Relaxed crystal structures

ScIn3O6 (Ia-3), relaxed in r2SCAN:
{"group": "Ia-3", "cell": {"a": 10.092}, "sites": [["In", "24d", 0.285, 0, 0.25], ["Sc", "8a", 0, 0, 0], ["O", "48e", 0.0917, 0.1376, 0.6318]]}

Sc2SiO5 (C2/c), relaxed in r2SCAN:
{"group": "C2/c", "cell": {"a": 13.666, "b": 6.425, "c": 9.965, "beta": 121.02}, "sites": [["Sc", "8f", 0.5452, 0.7545, 0.4872], ["Sc", "8f", 0.1409, 0.3828, 0.8444], ["Si", "8f", 0.3187, 0.5976, 0.191], ["O", "8f", 0.4185, 0.5281, 0.3654], ["O", "8f", 0.3706, 0.7954, 0.1452], ["O", "8f", 0.202, 0.656, 0.1877], ["O", "8f", 0.2975, 0.4164, 0.066], ["O", "8f", 0.0137, 0.4044, 0.8927]]}

Sc3InO6 (Ia-3), relaxed in r2SCAN:
{"group": "Ia-3", "cell": {"a": 9.921}, "sites": [["Sc", "24d", 0.2835, 0, 0.25], ["In", "8a", 0, 0, 0], ["O", "48e", 0.0988, 0.1449, 0.6317]]}

Sc3InO6 (Pcca), relaxed in r2SCAN:
{"group": "Pcca", "cell": {"a": 9.915, "b": 9.928, "c": 9.92}, "sites": [["In", "4a", 0, 0, 0], ["In", "4d", 0.25, 0, 0.2827], ["Sc", "4b", 0, 0.5, 0], ["Sc", "4e", 0.25, 0.5, 0.2143], ["Sc", "4c", 0, 0.2885, 0.25], ["Sc", "4c", 0, 0.7799, 0.25], ["Sc", "8f", 0.2849, 0.2546, -0.0005], ["O", "8f", 0.6308, 0.148, 0.0973], ["O", "8f", 0.1433, 0.1036, 0.6294], ["O", "8f", 0.5943, 0.1362, 0.6426], ["O", "8f", 0.0957, 0.6286, 0.1411], ["O", "8f", 0.1315, 0.6399, 0.5961], ["O", "8f", 0.6409, 0.5933, 0.1311]]}

Sc3InO6 (Ibca), relaxed in r2SCAN:
{"group": "Ibca", "cell": {"a": 9.92, "b": 9.94, "c": 9.916}, "sites": [["Sc", "8a", 0, 0, 0], ["In", "8c", 0.2838, 0, 0.25], ["Sc", "8d", 0.25, 0.2847, 0], ["Sc", "8e", 0, 0.25, 0.2865], ["O", "16f", 0.0946, 0.1436, 0.6303], ["O", "16f", 0.6286, 0.0973, 0.1396], ["O", "16f", 0.1391, 0.6338, 0.0909]]}

Sc3InO6 (R3), relaxed in r2SCAN:
{"group": "R3", "cell": {"a": 5.371, "c": 14.354}, "sites": [["In", "3a", 0, 0, 0.358], ["Sc", "3a", 0, 0, 0.1457], ["Sc", "3a", 0, 0, 0.6438], ["Sc", "3a", 0, 0, 0.8555], ["O", "9b", 0.3024, -0.0029, 0.2481], ["O", "9b", 0.6994, -0.0119, 0.7502]]}
